Relaxed structures from a DFT study of the aqueous cleavage of the Si-O bond of Si(NHSiH3)(OSiH3)(OH)-OSiH3 (a cluster model of silicon oxynitride) by HF with H3O⁺; 3 further explicit waters, its parts already together

They can include metastable forms and fragments. Learned potentials proposed many of the starting structures.

The reactants' complex (1 F, 21 H, 1 N, 7 O and 4 Si atoms, charge +1, singlet), relaxed in B3LYP-D4 in a continuum of water:
34
pbc="F F F"
O 0.672 1.745 -0.055
Si -0.651 0.854 0.162
N -0.224 -0.907 0.088
Si -1.231 -2.08 1.073
O -1.759 1.056 -0.972
Si -3.228 0.995 -1.729
O -1.218 1.068 1.646
Si -1.15 1.657 3.194
F 2.021 1.624 -2.224
O 2.797 1.269 1.75
O 2.546 -1.128 0.51
O 2.453 -0.686 -2.143
O -0.029 -1.693 -2.638
H 2.581 -0.902 -1.178
H -0.245 -1.212 -0.917
H -2.639 -1.728 0.813
H -0.881 -3.422 0.572
H -0.842 -1.878 2.479
H -4.291 1.301 -0.744
H -3.22 2 -2.814
H -3.416 -0.364 -2.282
H 0.261 1.662 3.646
H -1.7 3.031 3.209
H -1.964 0.762 4.043
H 0.79 -1.037 0.351
H 2.452 1.291 2.657
H 2.062 1.608 1.197
H 1.172 1.76 -0.924
H 2.763 -0.324 1.051
H 2.983 -1.883 0.932
H 2.247 0.516 -2.207
H 1.601 -1.123 -2.402
H -0.151 -2.63 -2.86
H -0.562 -1.201 -3.284

The products' complex (1 F, 21 H, 1 N, 7 O and 4 Si atoms, charge +1, singlet), relaxed in B3LYP-D4 in a continuum of water:
34
pbc="F F F"
O -0.689 -0.481 1.837
Si 0.735 0.293 1.607
N 1.451 0.028 0.099
Si 1.839 1.096 -1.212
O 0.555 1.872 1.865
Si 0.989 3.434 2.157
O -2.283 0.569 -0.027
Si -2.414 2.218 -0.209
F 1.658 -0.333 2.772
O -1.504 -0.959 -2.13
O -0.916 -3.166 1.381
O 2.192 -2.691 -1.09
O -0.368 -3.088 -1.084
H -1.399 -0.164 1.216
H 1.639 -0.956 -0.129
H 3.181 0.764 -1.751
H 0.865 0.982 -2.331
H 1.825 2.491 -0.718
H 2.461 3.571 2.064
H 0.533 3.803 3.517
H 0.333 4.298 1.152
H -1.196 2.768 -0.851
H -3.596 2.558 -1.038
H -2.57 2.768 1.155
H -1.817 -3.464 1.581
H -0.861 -0.447 -2.651
H -2.05 0.025 -0.823
H -2.214 -1.186 -2.753
H -0.874 -2.219 1.662
H 2.606 -2.649 -1.968
H 0.64 -2.956 -1.125
H 2.686 -3.372 -0.605
H -0.804 -2.274 -1.494
H -0.634 -3.133 -0.077

An intermediate (1 F, 21 H, 1 N, 7 O and 4 Si atoms, charge +1, singlet), relaxed in B3LYP-D4 in a continuum of water:
34
pbc="F F F"
O -1.974 -0.391 -0.134
Si -0.506 -1.165 -0.382
N -0.045 -0.697 1.464
Si 1.69 -0.932 1.93
O 0.833 -0.291 -0.871
Si 1.752 -0.402 -2.257
O -0.318 -2.746 0.047
Si -0.342 -4.217 -0.699
F -0.924 -1.556 -1.991
O -1.378 3.397 -1.131
O -0.308 2.282 2.246
O 0.999 2.485 -0.135
O -2.382 2.026 0.764
H -2.587 -0.469 -0.882
H -0.294 0.279 1.679
H 2.243 -2.063 1.165
H 2.393 0.329 1.637
H 1.711 -1.221 3.381
H 2.993 0.356 -1.981
H 1.047 0.204 -3.408
H 2.075 -1.819 -2.538
H 0.004 -5.227 0.329
H -1.69 -4.511 -1.243
H 0.656 -4.268 -1.794
H -0.652 -1.256 2.076
H -2.078 2.597 -0.046
H 1.895 2.812 -0.311
H -0.441 3.147 -0.938
H -1.564 3.057 -2.021
H 0.318 2.528 1.522
H -2.269 1.065 0.466
H -0.231 2.963 2.933
H -1.645 2.177 1.462
H 1.018 1.527 -0.339

An intermediate (1 F, 21 H, 1 N, 7 O and 4 Si atoms, charge +1, singlet), relaxed in B3LYP-D4 in a continuum of water:
34
pbc="F F F"
O -0.489 0.88 -0.225
Si -0.196 -0.73 -0.236
N -1.331 -0.85 -1.819
Si -2.933 0.012 -1.736
O -1.084 -1.808 0.599
Si -2.329 -2.853 0.877
O 0.964 -0.628 1.198
Si 0.747 -1.316 2.737
F 1.035 -1.289 -1.137
O 0.604 2.199 -2.441
O 0.562 2.536 1.571
O 2.832 0.985 0.911
O 3.126 1.478 -1.664
H 3.753 2.191 -1.86
H -1.461 -1.834 -2.085
H -3.845 -0.7 -2.655
H -3.411 -0.079 -0.344
H -2.702 1.4 -2.167
H -3.106 -3.026 -0.375
H -1.761 -4.149 1.307
H -3.192 -2.287 1.937
H 1.898 -0.814 3.517
H 0.78 -2.787 2.629
H -0.528 -0.841 3.308
H -0.794 -0.455 -2.604
H 0.109 1.84 -1.673
H 1.803 0.017 1.07
H -0.135 1.463 0.507
H 1.477 2.189 1.559
H 3 1.18 -0.062
H 3.679 0.716 1.3
H 0.257 2.408 2.483
H 2.247 1.803 -1.988
H 0.421 3.151 -2.438

An intermediate (1 F, 21 H, 1 N, 7 O and 4 Si atoms, charge +1, singlet), relaxed in B3LYP-D4 in a continuum of water:
34
pbc="F F F"
O 0.29 -1.672 -0.56
Si -0.287 0.079 -0.53
N -0.731 1.954 -0.499
Si -1.911 2.473 0.77
O -0.036 0.148 1.085
Si -0.002 -0.731 2.482
O -1.726 -0.321 -1.168
Si -3.067 -1.269 -1.264
F 0.902 0.444 -1.584
O -0.194 -3.066 -2.71
O 3.401 0.63 1.005
O 2.798 -1.801 -0.04
O 1.915 2.898 0.252
H 0.097 -2.204 -1.397
H -1.041 2.247 -1.434
H -1.127 2.834 1.966
H -2.836 1.356 1.035
H -2.64 3.644 0.238
H 1.226 -1.552 2.552
H -1.196 -1.607 2.546
H -0.025 0.236 3.603
H -3.328 -1.566 -2.69
H -4.213 -0.532 -0.686
H -2.856 -2.53 -0.514
H 3.332 0.6 1.971
H -0.49 -2.543 -3.473
H 0.167 2.451 -0.332
H -0.879 -3.743 -2.588
H 3 -2.452 0.651
H 2.856 1.406 0.738
H 1.288 -1.787 -0.345
H 3.035 -0.918 0.353
H 1.88 3.512 1.003
H 2.395 3.383 -0.438
